Relaxed structures from a DFT study of these cases:
- Al on Ga's site with added F near the interface of amorphous SiO2 on amorphous InGaZnO4 (model 2)
- Al on Ga's site near the interface of amorphous SiO2 on amorphous InGaZnO4 (model 2)

They can include metastable forms and reference structures, such as a clean host or a free molecule. Learned potentials proposed many of the starting structures, and made any amorphous part.

A periodic cell (AlFGa19In20O150Si35Zn20, charge -1), relaxed in r2SCAN:
246
Lattice="11 0 0 0 11 0 0 0 26.7144" pbc="T T T"
O 6.974 1.424 0.14
In 8.385 5.771 0.095
In 10.994 9.021 0.083
O 3.519 9.051 0.143
Zn 9.027 1.127 0.233
O 7.238 3.929 0.517
Zn 10.703 3.5 0.618
O 6.691 6.9 0.725
O 6.8 9.478 0.914
Zn 5.909 0.173 1.042
O 9.748 10.524 1
Ga 2.539 10.518 1.123
Zn 2.668 7.549 1.233
O 9.726 7.789 1.295
Zn 2.336 2.532 1.74
O 3.964 6.23 1.676
O 4.228 0.026 1.814
O 9.511 2.379 1.759
O 1.447 9.158 1.808
O 0.999 4.045 2.011
O 9.067 5.294 2.07
O 1.612 0.835 2.17
Zn 10.702 6.523 2.346
In 8.485 9.215 2.286
Zn 10.528 0.715 2.491
In 7.872 3.395 2.576
In 5.716 6.651 2.595
O 3.565 3.327 2.906
O 1.495 6.808 2.898
In 2.851 5.231 3.192
O 6.591 1.963 3.381
O 7.473 7.607 3.436
Ga 4.562 10.24 3.489
O 8.904 10.829 3.528
O 6.74 5.04 3.621
Ga 1.634 8.549 3.634
O 3.535 8.734 3.715
In 0.067 3.578 3.808
Ga 8.482 5.945 3.813
O 6.363 10.163 3.772
Zn 4.791 2.369 4.014
Zn 1.876 0.801 4.304
O 0.111 1.603 4.26
O 9.123 4.008 4.358
O 4.431 6.248 4.411
O 10.084 6.655 4.379
O 3.842 0.603 4.5
Ga 7.323 0.646 4.502
O 0.891 9.968 4.597
O 1.548 4.623 5.049
Zn 6.921 8.64 5.131
Zn 10.003 10.922 5.193
Ga 5.716 5.115 5.32
O 1.797 7.726 5.501
Ga 3.731 7.71 5.476
O 4.537 3.635 5.553
O 8.625 1.242 5.736
O 5.074 8.989 5.968
O 8.507 9.351 5.973
Ga 2.754 3.597 6.126
In 0.256 6.307 6.098
O 6.621 6.692 6.111
O 6.178 0.946 6.246
O 2.332 1.786 6.239
In 9.041 3.206 6.359
O 7.028 4.187 6.375
Ga 1.098 9.444 6.44
In 4.305 0.058 6.523
O 0.028 10.943 6.92
O 9.552 5.266 7.042
O 3.97 6.667 7.048
O 2.729 9.757 7.192
Zn 6.181 2.662 7.305
O 10.913 3.038 7.33
Ga 7.734 5.753 7.287
Ga 0.875 1.486 7.391
O 10.879 8.284 7.394
Zn 7.899 0.441 7.468
Zn 5.575 7.721 7.519
Al 9.124 8.742 7.468
O 2.811 4.101 7.877
O 8.108 2.4 8.122
O 1.044 6.074 8.176
O 8.299 7.369 8.203
Ga 2.953 5.93 8.37
O 4.18 0.65 8.548
Zn 10.895 4.519 8.597
O 8.674 9.974 8.629
Zn 3.3 2.5 8.873
O 5.404 3.041 9.012
O 1.58 1.483 9.091
O 7.129 5.319 9.051
O 5.418 8.736 9.078
F 6.739 0.34 9.178
Ga 0.662 7.815 9.198
In 3.489 9.683 9.152
O 2.568 7.71 9.529
Ga 8.558 2.768 9.84
O 4.11 5.707 9.841
Ga 8.651 6.285 9.779
Ga 5.626 4.629 9.917
Zn 9.966 10.615 9.913
O 0.623 9.607 9.958
O 9.462 4.471 10.118
O 9.91 1.549 10.18
O 10.295 7.153 10.218
In 7.1 9.242 10.16
In 5.229 1.243 10.392
Ga 0.637 2.047 10.529
O 3.682 2.633 10.845
O 1.016 3.84 10.882
O 3.526 10.585 11.039
Ga 3.649 7.078 11.144
O 7.822 7.294 11.105
O 7.354 2.26 11.162
O 8.794 9.888 11.429
O 6.072 10.602 11.539
Ga 2.734 3.91 11.657
O 5.889 4.786 11.749
In 1.588 10.155 11.731
Zn 10.549 4.757 11.878
O 5.188 7.825 11.957
O 0.895 1.13 12.094
O 2.913 5.692 12.243
In 9.621 8.048 12.191
O 2.63 8.289 12.256
In 7.707 0.519 12.398
Zn 6.85 3.435 12.722
In 6.672 6.489 12.713
O 10.699 6.375 12.838
In 4.426 9.659 12.78
Zn 1.41 7.064 13.143
O 0.251 9.14 13.28
O 2.622 3.414 13.439
O 6.205 1.833 13.535
O 8.05 4.799 13.536
O 10.325 3.523 13.59
O 8.133 7.675 13.788
O 2.425 10.523 13.789
O 9.036 0.785 13.855
In 0.931 2.15 13.874
In 3.47 5.108 14.237
O 5.495 10.474 14.336
O 5.302 6.197 14.43
Si 1.117 9.887 14.465
Si 9.152 4.143 14.555
Si 5.594 1.005 14.798
O 0.175 0.093 15.046
O 2.14 6.502 15.06
Si 9.532 0.035 15.159
O 4.15 1.613 15.248
Si 8.152 8.16 15.329
O 8.923 9.564 15.347
O 8.278 3.068 15.411
O 4.014 8.221 15.595
O 1.602 2.514 15.734
Si 5.296 7.234 15.705
O 1.422 8.919 15.72
O 9.84 5.034 15.753
O 6.597 8.146 15.813
Si 2.502 7.768 16.019
O 6.584 1.193 16.096
Si 3.131 2.466 16.131
O 3.831 4.042 16.169
O 9.188 0.847 16.507
Si 7.977 1.911 16.491
O 8.897 7.286 16.454
O 5.079 6.255 16.985
Si 9.374 5.879 17.055
Si 4.624 4.777 17.432
O 2.521 7.522 17.608
O 3.143 1.992 17.667
O 5.889 3.909 17.856
O 8.178 5.154 17.878
O 7.992 2.502 17.998
O 10.524 6.184 18.158
O 0.732 0.808 18.409
Si 7.377 3.897 18.498
O 3.622 4.849 18.674
Si 2.003 1.798 18.782
Si 2.551 7.933 19.17
O 1.381 3.208 19.267
O 9.857 9.793 19.259
O 2.961 9.474 19.425
Si 10.842 0.074 19.562
Si 10.833 6.561 19.708
O 1.106 7.547 19.763
O 2.88 1.099 19.96
O 3.621 7.072 20.005
O 7.344 3.934 20.111
Si 3.775 5.481 20.163
O 9.91 1.152 20.357
O 9.672 7.442 20.439
O 0.104 5.165 20.507
Si 2.548 10.618 20.508
Si 9.282 9.006 20.606
O 0.95 10.529 20.628
Si 1.241 4.011 20.666
O 5.229 5.282 20.766
O 2.629 4.769 21.045
O 7.692 9.067 20.97
Si 6.478 4.478 21.37
Si 9.386 0.605 21.801
O 0.974 2.877 21.788
O 9.817 9.994 21.837
O 7.763 0.552 21.905
O 3.199 10.475 21.95
O 5.867 3.257 22.236
Si 7.24 10.023 22.234
O 7.341 5.487 22.256
O 5.651 9.876 22.327
O 10.032 1.53 22.949
Si 4.391 10.612 23.011
Si 0.46 2.271 23.189
O 4.86 1.113 23.356
O 9.623 4.995 23.401
O 8.812 7.413 23.369
Si 8.262 5.886 23.523
Si 5.304 2.638 23.601
O 7.851 9.743 23.717
O 1.381 1.215 24.023
O 3.952 3.374 24.172
O 0.479 3.49 24.232
O 0.943 6.013 24.275
Si 8.873 8.67 24.394
O 3.871 9.92 24.362
Si 10.779 4.902 24.505
O 6.461 2.807 24.735
O 3.224 7.354 24.797
O 10.313 9.168 24.848
O 7.554 5.634 24.921
Si 2.062 6.381 25.388
O 5.585 8.35 25.445
Si 3.998 8.67 25.373
Si 1.207 1.263 25.656
Si 3.461 3.523 25.709
O 8.155 8.185 25.792
O 2.76 4.964 25.903
O 10.23 4.911 26.048
O 10.781 1.824 26.177
O 2.376 2.366 26.238
O 1.544 10.81 26.266
Si 6.368 2.886 26.36
O 4.762 3.165 26.648
O 1.306 7.152 26.586
Si 6.733 8.256 26.552

A periodic cell (AlFGa19In20O150Si35Zn20, charge +1), relaxed in r2SCAN:
246
Lattice="11 0 0 0 11 0 0 0 26.7144" pbc="T T T"
O 7.056 1.503 0.147
In 8.472 5.872 0.086
O 3.553 9.029 0.149
Zn 9.065 1.17 0.214
O 7.279 4.018 0.508
Zn 10.81 3.522 0.567
O 6.749 6.977 0.732
O 6.809 9.551 0.876
O 9.795 10.522 0.91
Zn 5.946 0.277 1.038
Ga 2.588 10.485 1.102
Zn 2.71 7.527 1.221
O 9.764 7.751 1.188
O 3.995 6.185 1.655
O 4.263 0.05 1.805
Zn 2.483 2.47 1.758
O 9.616 2.455 1.815
O 1.451 9.15 1.795
O 1.115 4.015 1.991
O 9.112 5.339 2.099
In 8.529 9.194 2.146
O 1.661 0.805 2.165
Zn 10.753 6.568 2.317
Zn 10.63 0.687 2.355
In 7.901 3.492 2.523
In 5.755 6.667 2.554
O 1.53 6.798 2.937
O 3.588 3.238 3.074
In 2.854 5.159 3.11
O 6.595 2.007 3.176
O 7.518 7.679 3.418
O 8.94 10.827 3.379
Ga 4.577 10.261 3.48
Ga 1.674 8.575 3.597
O 3.575 8.722 3.629
In 0.005 3.5 3.668
O 6.786 5.109 3.673
Ga 8.519 6.019 3.816
O 6.378 10.217 3.822
Ga 7.431 0.72 4.203
O 0.119 1.551 4.226
Zn 4.888 2.305 4.192
Zn 1.904 0.806 4.305
O 4.482 6.253 4.342
O 9.165 4.079 4.408
O 10.102 6.793 4.365
O 3.811 0.547 4.554
O 0.91 9.951 4.641
O 1.5 4.58 5.011
Zn 10.037 10.991 5.035
Zn 7.073 8.742 5.13
Ga 5.678 5.203 5.345
Ga 3.799 7.679 5.38
O 8.591 1.344 5.547
O 1.894 7.754 5.515
O 4.523 3.699 5.651
In 0.336 6.274 5.949
O 5.051 8.97 5.887
O 5.993 1.33 5.979
O 8.588 9.632 6.014
Ga 2.691 3.546 6.074
O 6.826 6.95 6.184
O 2.151 1.782 6.251
In 8.991 3.237 6.377
O 7.003 4.326 6.413
Ga 1.236 9.388 6.428
In 4.489 10.994 6.544
O 4.186 6.551 6.927
O 9.57 5.372 7.032
O 10.873 10.843 6.967
Zn 7.626 0.519 7.098
Zn 5.945 2.839 7.213
Ga 7.808 5.822 7.205
O 2.752 9.922 7.261
Ga 0.73 1.454 7.421
Al 9.583 9.494 7.418
O 10.772 3.026 7.525
Zn 5.607 7.91 7.503
O 10.967 8.37 7.51
F 6.285 10.298 7.741
O 2.811 3.994 7.862
O 1.269 6.119 7.899
O 7.996 2.255 8.077
Ga 3.089 5.827 8.186
Zn 0.027 4.672 8.546
O 4.298 0.76 8.594
Zn 3.134 2.372 8.835
O 8.33 8.81 8.778
O 8.695 10.294 8.761
O 5.607 3.221 9.047
O 7.183 5.8 8.962
O 1.492 1.26 9.093
Ga 0.582 7.618 9.204
In 3.498 9.767 9.196
O 5.153 8.454 9.252
O 10.389 6.252 9.63
O 2.405 7.857 9.64
Ga 8.466 2.5 9.824
Ga 5.696 4.84 9.84
O 4.109 5.787 9.755
Ga 8.674 5.855 10.089
O 9.88 1.394 10.176
In 5.274 1.458 10.357
Ga 0.595 1.929 10.538
In 6.784 8.807 10.482
Zn 9.693 10.529 10.456
O 9.024 4.117 10.589
O 10.962 9.01 10.557
O 3.605 2.666 10.735
O 0.929 3.742 10.825
O 7.242 1.965 11.132
Ga 3.659 7.128 11.075
O 3.259 10.584 11.061
O 8.02 7.094 11.252
O 5.846 10.618 11.288
Ga 2.66 3.922 11.594
O 6.065 4.821 11.631
O 8.412 9.718 11.687
In 1.442 9.96 11.771
O 5.333 7.852 11.929
Zn 10.483 4.558 11.981
O 0.776 0.99 12.105
O 2.985 5.676 12.183
In 9.637 8.06 12.351
O 2.736 8.247 12.352
Zn 7.022 3.397 12.55
O 10.801 6.356 12.534
In 7.314 0.316 12.63
In 4.295 9.712 12.759
In 6.732 6.391 12.855
Zn 1.444 7.007 13.168
O 2.552 3.405 13.365
O 0.291 9.003 13.433
O 6.108 2.025 13.556
O 8.077 4.711 13.577
O 10.341 3.454 13.679
O 2.392 10.512 13.829
O 8.871 0.673 13.862
In 0.954 2.049 13.875
O 8.218 7.52 13.91
O 5.624 10.618 14.108
In 3.425 5.062 14.235
O 5.252 6.193 14.409
Si 9.165 4.088 14.638
Si 1.115 9.874 14.567
Si 5.559 1.119 14.786
O 0.112 0.092 15.009
O 2.13 6.515 15.061
O 4.073 1.543 15.249
Si 9.464 10.981 15.162
Si 8.152 8.095 15.423
O 8.976 9.466 15.369
O 8.32 3.028 15.516
O 4 8.23 15.587
O 1.599 2.538 15.713
Si 5.273 7.232 15.695
O 6.56 8.174 15.749
O 9.832 5.078 15.757
O 1.44 8.952 15.84
O 6.535 1.206 16.083
Si 2.503 7.763 16.063
Si 3.111 2.46 16.155
O 3.86 4.014 16.152
O 9.119 0.749 16.529
Si 7.949 1.853 16.552
O 8.775 7.236 16.616
O 5.098 6.237 16.958
Si 9.384 5.837 17.127
Si 4.649 4.761 17.434
O 2.566 7.481 17.636
O 3.132 1.996 17.681
O 5.92 3.903 17.853
O 8.264 5.019 17.947
O 7.933 2.385 18.069
O 10.566 6.178 18.173
O 0.735 0.805 18.405
Si 7.385 3.816 18.555
O 3.64 4.843 18.663
Si 1.995 1.796 18.805
Si 2.578 7.924 19.2
O 9.856 9.795 19.25
O 1.375 3.208 19.279
O 2.994 9.465 19.44
Si 10.85 0.064 19.563
Si 10.855 6.565 19.732
O 1.126 7.554 19.778
O 2.883 1.095 19.967
O 3.645 7.055 20.025
O 7.349 3.867 20.157
Si 3.796 5.464 20.164
O 9.937 1.156 20.361
O 9.679 7.444 20.435
O 0.124 5.173 20.534
Si 2.56 10.612 20.516
Si 9.281 9.008 20.597
O 0.963 10.507 20.616
Si 1.252 4.011 20.681
O 5.256 5.259 20.747
O 2.654 4.749 21.044
O 7.69 9.076 20.955
Si 6.477 4.45 21.394
Si 9.397 0.606 21.797
O 0.988 2.881 21.807
O 9.821 9.993 21.829
O 7.773 0.568 21.884
O 3.2 10.499 21.966
O 5.841 3.235 22.243
Si 7.239 10.042 22.212
O 7.334 5.455 22.288
O 5.651 9.891 22.322
O 10.05 1.511 22.962
Si 4.396 10.616 23.022
Si 0.47 2.265 23.198
O 8.795 7.428 23.341
O 4.879 1.101 23.425
O 9.639 5.018 23.406
Si 8.27 5.898 23.525
Si 5.311 2.633 23.622
O 7.858 9.772 23.697
O 1.41 1.223 24.036
O 3.964 3.373 24.197
O 0.468 3.475 24.254
O 0.979 6.001 24.265
Si 8.885 8.695 24.347
O 3.86 9.907 24.363
Si 10.8 4.909 24.495
O 6.481 2.855 24.739
O 3.258 7.329 24.806
O 10.345 9.161 24.778
O 7.593 5.675 24.946
Si 2.09 6.362 25.384
O 5.604 8.357 25.42
Si 4.016 8.659 25.361
Si 1.257 1.256 25.662
Si 3.494 3.522 25.732
O 8.182 8.249 25.774
O 2.763 4.947 25.933
O 10.276 4.937 26.054
O 10.841 1.822 26.219
O 2.434 2.339 26.273
O 1.579 10.79 26.26
Si 6.416 2.956 26.358
Si 6.753 8.315 26.519
O 1.337 7.147 26.583
O 4.804 3.194 26.679
In 0.053 9.016 26.7

A periodic cell (AlFGa19In20O150Si35Zn20, net moment 1 μB), relaxed in r2SCAN:
246
Lattice="11 0 0 0 11 0 0 0 26.7144" pbc="T T T"
O 7.035 1.489 0.132
In 8.383 5.86 0.097
In 0.033 9.029 0.088
Zn 9.035 1.167 0.221
O 3.491 9.047 0.18
O 7.228 4.009 0.503
Zn 10.739 3.528 0.606
O 6.709 7.03 0.776
O 6.808 9.626 0.98
O 9.77 10.561 1.047
Ga 2.569 10.51 1.148
Zn 2.673 7.537 1.264
O 9.729 7.793 1.279
Zn 6.067 0.452 1.441
O 3.946 6.164 1.659
O 9.559 2.417 1.793
Zn 2.399 2.486 1.783
O 1.42 9.173 1.825
O 4.239 0.034 1.863
O 1.054 4.018 2.029
O 9.057 5.316 2.082
O 1.592 0.822 2.223
In 8.468 9.172 2.276
Zn 10.691 6.529 2.356
Zn 10.514 0.695 2.503
In 7.851 3.418 2.51
In 5.692 6.635 2.578
O 1.481 6.797 2.914
O 6.568 1.829 3.056
O 3.564 3.241 3.054
In 2.824 5.176 3.162
O 7.451 7.611 3.465
Ga 4.503 10.185 3.509
O 8.921 10.809 3.514
O 6.723 5.029 3.626
Ga 1.587 8.552 3.636
O 3.494 8.661 3.647
In 0.013 3.563 3.768
Ga 8.451 5.942 3.821
O 6.325 10.172 3.856
O 0.031 1.566 4.228
Zn 4.747 2.281 4.236
Ga 7.23 0.724 4.442
Zn 1.812 0.801 4.385
O 9.077 3.962 4.362
O 4.414 6.229 4.37
O 10.055 6.642 4.381
O 3.703 0.451 4.579
O 0.82 9.947 4.627
O 1.453 4.65 5.05
Zn 6.947 8.645 5.176
Zn 9.901 10.771 5.228
Ga 5.687 5.158 5.335
Ga 3.678 7.643 5.419
O 1.766 7.746 5.53
O 8.518 1.177 5.732
O 5.866 1.427 5.731
O 4.464 3.759 5.663
O 5.002 8.901 5.889
O 8.626 9.261 5.976
Ga 2.669 3.669 6.134
In 0.218 6.315 6.1
O 6.611 6.725 6.135
O 2.164 1.883 6.155
In 8.964 3.197 6.366
O 7.03 4.228 6.374
Ga 1.11 9.449 6.476
In 4.507 10.949 6.53
O 10.963 10.942 6.913
O 3.932 6.61 7.008
O 9.533 5.272 7.056
Zn 6.049 2.737 7.207
O 2.723 9.864 7.235
Ga 7.735 5.796 7.295
Ga 0.821 1.482 7.391
O 10.756 2.966 7.44
F 6.426 10.427 7.411
Zn 8.08 0.42 7.524
Zn 5.49 7.737 7.496
O 10.886 8.315 7.47
Al 9.132 8.758 7.556
O 2.683 4.083 7.918
O 7.968 2.283 8.133
O 1.024 6.078 8.17
O 8.284 7.393 8.285
Ga 2.929 5.929 8.367
O 4.326 0.668 8.547
Zn 10.955 4.496 8.619
O 8.621 9.983 8.75
Zn 3.297 2.483 8.838
O 5.379 3.077 8.97
O 7.173 5.272 9.041
O 1.608 1.427 9.055
Ga 0.665 7.801 9.228
O 5.332 8.578 9.155
In 3.507 9.711 9.167
O 2.565 7.709 9.523
Ga 8.579 2.725 9.808
O 4.122 5.705 9.812
Ga 8.701 6.198 9.794
Ga 5.646 4.651 9.894
O 0.585 9.575 10.02
O 9.928 1.51 10.147
O 9.474 4.401 10.126
Zn 9.923 10.559 10.071
O 10.318 7.086 10.243
In 7.08 8.981 10.187
In 5.253 1.341 10.382
Ga 0.664 2.007 10.499
O 3.658 2.625 10.814
O 1.027 3.813 10.838
O 7.332 2.176 11.083
Ga 3.703 7.079 11.107
O 7.859 7.161 11.14
O 3.525 10.602 11.053
O 6.135 10.628 11.211
O 8.745 9.758 11.507
Ga 2.741 3.923 11.632
O 5.91 4.753 11.723
In 1.593 10.134 11.744
Zn 10.576 4.693 11.898
O 5.272 7.84 11.917
O 0.893 1.107 12.077
O 2.967 5.692 12.227
In 9.651 7.959 12.238
O 2.692 8.274 12.244
In 7.619 0.405 12.412
Zn 6.923 3.407 12.657
In 6.686 6.429 12.75
In 4.401 9.62 12.751
O 10.765 6.311 12.85
Zn 1.463 7.047 13.142
O 0.299 9.073 13.286
O 2.62 3.408 13.406
O 6.176 1.856 13.463
O 8.088 4.754 13.507
O 10.345 3.48 13.6
O 8.973 0.742 13.829
O 8.162 7.594 13.815
O 2.442 10.496 13.792
In 0.96 2.118 13.866
O 5.629 10.493 14.143
In 3.47 5.08 14.245
O 5.295 6.196 14.411
Si 1.13 9.862 14.471
Si 9.177 4.119 14.562
Si 5.62 1.004 14.734
O 0.163 0.081 14.98
Si 9.519 0.006 15.125
O 2.168 6.504 15.06
O 4.162 1.531 15.228
Si 8.165 8.123 15.344
O 8.955 9.518 15.324
O 8.29 3.056 15.415
O 4.03 8.232 15.581
O 1.646 2.478 15.714
O 9.851 5.033 15.745
Si 5.302 7.23 15.693
O 1.436 8.921 15.741
O 6.599 8.151 15.786
O 6.606 1.163 16.027
Si 2.522 7.769 16.029
Si 3.169 2.418 16.126
O 3.883 3.99 16.147
O 9.195 0.818 16.477
Si 7.986 1.883 16.48
O 8.872 7.257 16.493
O 5.091 6.232 16.954
Si 9.391 5.852 17.072
Si 4.646 4.753 17.424
O 2.557 7.521 17.611
O 3.168 1.968 17.666
O 5.909 3.897 17.869
O 8.218 5.09 17.889
O 7.973 2.445 17.994
O 10.54 6.176 18.166
O 0.755 0.798 18.409
Si 7.396 3.853 18.517
O 3.629 4.846 18.649
Si 2.026 1.786 18.789
Si 2.575 7.933 19.176
O 1.405 3.196 19.276
O 9.867 9.796 19.27
O 2.993 9.471 19.432
Si 10.865 0.068 19.569
Si 10.854 6.564 19.717
O 1.123 7.556 19.754
O 2.904 1.093 19.965
O 3.64 7.061 20.002
O 7.375 3.9 20.129
Si 3.803 5.471 20.144
O 9.946 1.161 20.36
O 0.142 5.169 20.513
O 9.694 7.445 20.452
Si 2.572 10.613 20.516
Si 9.297 9.011 20.621
O 0.974 10.517 20.627
Si 1.272 4.008 20.672
O 5.272 5.28 20.713
O 2.672 4.752 21.037
O 7.707 9.072 20.994
Si 6.497 4.48 21.371
Si 9.405 0.617 21.8
O 1 2.893 21.813
O 9.836 10.006 21.845
O 7.78 0.571 21.884
O 3.217 10.477 21.961
O 5.847 3.28 22.237
Si 7.252 10.05 22.242
O 7.346 5.497 22.268
O 5.665 9.887 22.362
O 10.049 1.537 22.956
Si 4.397 10.623 23.033
Si 0.468 2.289 23.207
O 4.866 1.126 23.372
O 9.622 5.051 23.425
O 8.795 7.464 23.404
Si 8.254 5.931 23.536
Si 5.298 2.655 23.604
O 7.874 9.812 23.73
O 1.395 1.244 24.054
O 3.943 3.376 24.192
O 0.453 3.506 24.253
O 0.96 6.027 24.294
Si 8.865 8.728 24.421
O 3.842 9.94 24.38
Si 10.779 4.933 24.521
O 6.465 2.855 24.725
O 3.251 7.364 24.838
O 7.544 5.697 24.939
O 10.316 9.207 24.88
Si 2.079 6.389 25.407
Si 3.993 8.705 25.403
O 5.587 8.447 25.497
Si 1.223 1.279 25.682
Si 3.473 3.53 25.732
O 8.143 8.294 25.835
O 2.761 4.967 25.926
O 10.229 4.947 26.07
O 10.793 1.837 26.206
O 2.389 2.375 26.287
Si 6.391 2.927 26.347
O 1.55 10.829 26.308
O 1.312 7.157 26.607
Si 6.728 8.405 26.61
O 4.781 3.178 26.665

A periodic cell (AlFGa19In20O150Si35Zn20, net moment 1 μB), relaxed in r2SCAN:
246
Lattice="11 0 0 0 11 0 0 0 26.7144" pbc="T T T"
O 7.061 1.519 0.14
In 8.41 5.899 0.098
In 0.039 9.052 0.071
Zn 9.055 1.188 0.235
O 3.498 9.067 0.181
O 7.246 4.04 0.499
Zn 10.771 3.549 0.584
O 6.718 7.054 0.759
O 6.817 9.65 0.971
O 9.775 10.57 1.041
O 9.732 7.797 1.241
Ga 2.578 10.524 1.155
Zn 2.681 7.559 1.267
Zn 6.08 0.472 1.429
O 3.96 6.186 1.638
Zn 2.446 2.478 1.78
O 9.599 2.454 1.816
O 1.417 9.188 1.827
O 4.253 0.064 1.856
O 1.098 4.02 2.001
O 9.084 5.333 2.077
O 1.613 0.832 2.237
Zn 10.714 6.559 2.327
In 8.489 9.196 2.255
Zn 10.537 0.696 2.505
In 7.866 3.45 2.505
In 5.709 6.656 2.56
O 1.499 6.811 2.92
O 3.627 3.259 3.016
O 6.594 1.853 3.051
In 2.845 5.178 3.13
O 7.475 7.643 3.436
Ga 4.519 10.219 3.505
O 8.917 10.82 3.533
O 6.745 5.057 3.614
Ga 1.6 8.578 3.64
O 3.508 8.696 3.625
In 10.995 3.534 3.691
Ga 8.469 5.972 3.809
O 6.336 10.202 3.852
Zn 4.792 2.311 4.218
O 0.036 1.572 4.257
O 4.439 6.252 4.339
O 10.068 6.715 4.335
Ga 7.269 0.743 4.426
Zn 1.814 0.81 4.4
O 9.101 3.994 4.368
O 3.718 0.493 4.574
O 0.819 9.963 4.648
O 1.484 4.615 4.989
Zn 7.004 8.689 5.15
Zn 9.919 10.801 5.231
Ga 5.706 5.196 5.332
Ga 3.714 7.669 5.39
O 1.802 7.782 5.511
O 4.481 3.778 5.629
O 8.533 1.21 5.747
O 5.89 1.46 5.718
O 5.018 8.935 5.864
In 0.29 6.282 5.96
O 8.655 9.297 6.027
Ga 2.689 3.649 6.103
O 6.692 6.776 6.068
O 2.152 1.88 6.181
In 8.993 3.23 6.391
O 7.049 4.267 6.372
Ga 1.107 9.463 6.505
In 4.52 10.976 6.516
O 4.069 6.596 6.947
O 10.955 10.978 6.922
O 9.577 5.304 6.972
Zn 6.086 2.766 7.207
O 2.734 9.884 7.227
Ga 7.797 5.863 7.254
Ga 0.794 1.523 7.419
Zn 5.585 7.785 7.441
F 6.428 10.45 7.376
Zn 8.102 0.407 7.534
O 10.756 3.031 7.562
O 10.91 8.397 7.588
Al 9.138 8.779 7.619
O 2.753 4.037 7.896
O 1.23 6.135 7.88
O 7.96 2.271 8.15
Ga 3.039 5.884 8.257
O 8.327 7.39 8.319
O 4.339 0.672 8.547
Zn 0.003 4.686 8.568
Zn 3.26 2.427 8.837
O 8.563 9.981 8.81
O 5.393 3.089 8.966
O 7.128 5.322 8.962
O 1.581 1.335 9.079
O 5.333 8.577 9.11
In 3.537 9.702 9.138
Ga 0.631 7.611 9.208
O 2.501 7.77 9.579
O 4.132 5.749 9.769
Ga 8.662 6.023 9.824
O 10.52 6.234 9.78
Ga 8.52 2.6 9.875
Ga 5.646 4.675 9.861
O 9.905 1.409 10.133
Zn 9.76 10.503 10.23
In 6.98 8.916 10.294
In 5.27 1.376 10.356
Ga 0.624 1.948 10.51
O 9.087 4.235 10.503
O 0.064 9.026 10.526
O 3.64 2.621 10.797
O 0.968 3.744 10.857
O 3.341 10.544 11.009
O 7.247 2.02 11.123
Ga 3.692 7.078 11.098
O 8.031 7.153 11.144
O 5.942 10.597 11.264
Ga 2.686 3.892 11.623
O 8.528 9.766 11.637
O 5.968 4.773 11.675
O 5.343 7.848 11.838
In 1.499 10.005 11.767
Zn 10.479 4.679 11.862
O 0.83 1.019 12.084
O 2.975 5.663 12.194
In 9.672 8.084 12.3
O 2.751 8.24 12.322
In 7.403 0.337 12.582
Zn 6.985 3.408 12.592
O 10.788 6.386 12.642
In 6.75 6.417 12.737
In 4.375 9.663 12.701
Zn 1.457 7.037 13.174
O 2.607 3.398 13.403
O 0.324 9.031 13.417
O 6.135 1.98 13.55
O 10.346 3.495 13.627
O 8.066 4.743 13.565
In 0.94 2.105 13.846
O 8.199 7.573 13.84
O 2.445 10.505 13.8
O 8.921 0.709 13.854
O 5.661 10.576 14.089
In 3.474 5.082 14.219
O 5.29 6.226 14.363
Si 1.161 9.892 14.542
Si 9.174 4.107 14.596
Si 5.592 1.069 14.775
O 0.155 0.103 14.999
O 2.174 6.526 15.062
Si 9.508 10.998 15.145
O 4.115 1.506 15.266
O 8.991 9.491 15.341
Si 8.175 8.113 15.365
O 8.324 3.037 15.471
O 4.044 8.243 15.588
O 1.616 2.497 15.703
Si 5.312 7.234 15.665
O 9.851 5.055 15.754
O 6.598 8.172 15.757
O 1.485 8.973 15.823
Si 2.544 7.781 16.048
O 6.579 1.177 16.069
Si 3.132 2.439 16.131
O 3.879 3.998 16.134
O 9.166 0.775 16.513
Si 7.98 1.865 16.519
O 8.834 7.248 16.541
O 5.123 6.219 16.916
Si 9.388 5.847 17.096
Si 4.657 4.755 17.411
O 2.593 7.499 17.625
O 3.14 2.009 17.674
O 5.913 3.893 17.868
O 8.234 5.062 17.912
O 7.963 2.419 18.035
O 10.544 6.182 18.179
O 0.74 0.816 18.407
Si 7.393 3.838 18.535
O 3.645 4.871 18.639
Si 2.004 1.808 18.796
Si 2.585 7.941 19.183
O 1.383 3.217 19.282
O 9.854 9.812 19.268
O 3.003 9.482 19.429
Si 10.857 0.079 19.567
Si 10.859 6.583 19.726
O 1.125 7.579 19.747
O 2.889 1.109 19.963
O 3.639 7.071 20.026
O 7.373 3.895 20.145
Si 3.812 5.481 20.142
O 9.95 1.177 20.365
O 0.152 5.197 20.534
O 9.695 7.463 20.456
Si 2.569 10.624 20.509
Si 9.291 9.027 20.622
O 0.972 10.516 20.614
Si 1.272 4.026 20.682
O 5.281 5.292 20.712
O 2.685 4.751 21.032
O 7.702 9.09 20.992
Si 6.498 4.489 21.38
Si 9.404 0.633 21.802
O 1.001 2.909 21.819
O 9.834 10.022 21.844
O 7.779 0.591 21.878
O 3.214 10.497 21.956
O 5.843 3.292 22.242
Si 7.247 10.071 22.238
O 7.35 5.505 22.274
O 5.661 9.907 22.361
O 10.049 1.55 22.96
Si 4.391 10.639 23.032
Si 0.469 2.302 23.212
O 4.864 1.139 23.381
O 9.638 5.08 23.417
O 8.793 7.488 23.391
Si 8.265 5.951 23.534
Si 5.301 2.667 23.611
O 7.875 9.836 23.723
O 1.398 1.256 24.055
O 3.95 3.394 24.197
O 0.454 3.52 24.257
O 0.98 6.041 24.289
Si 8.871 8.752 24.407
O 3.831 9.952 24.375
Si 10.793 4.955 24.515
O 6.474 2.869 24.726
O 3.266 7.374 24.846
O 7.566 5.718 24.942
O 10.325 9.225 24.86
Si 2.091 6.402 25.412
Si 3.997 8.724 25.404
O 5.593 8.48 25.489
Si 1.234 1.291 25.684
Si 3.484 3.545 25.738
O 8.149 8.322 25.822
O 2.765 4.977 25.933
O 10.245 4.971 26.064
O 10.806 1.852 26.209
O 2.407 2.38 26.286
Si 6.408 2.954 26.348
O 1.556 10.842 26.314
O 1.321 7.173 26.607
Si 6.736 8.432 26.599
O 4.796 3.196 26.667
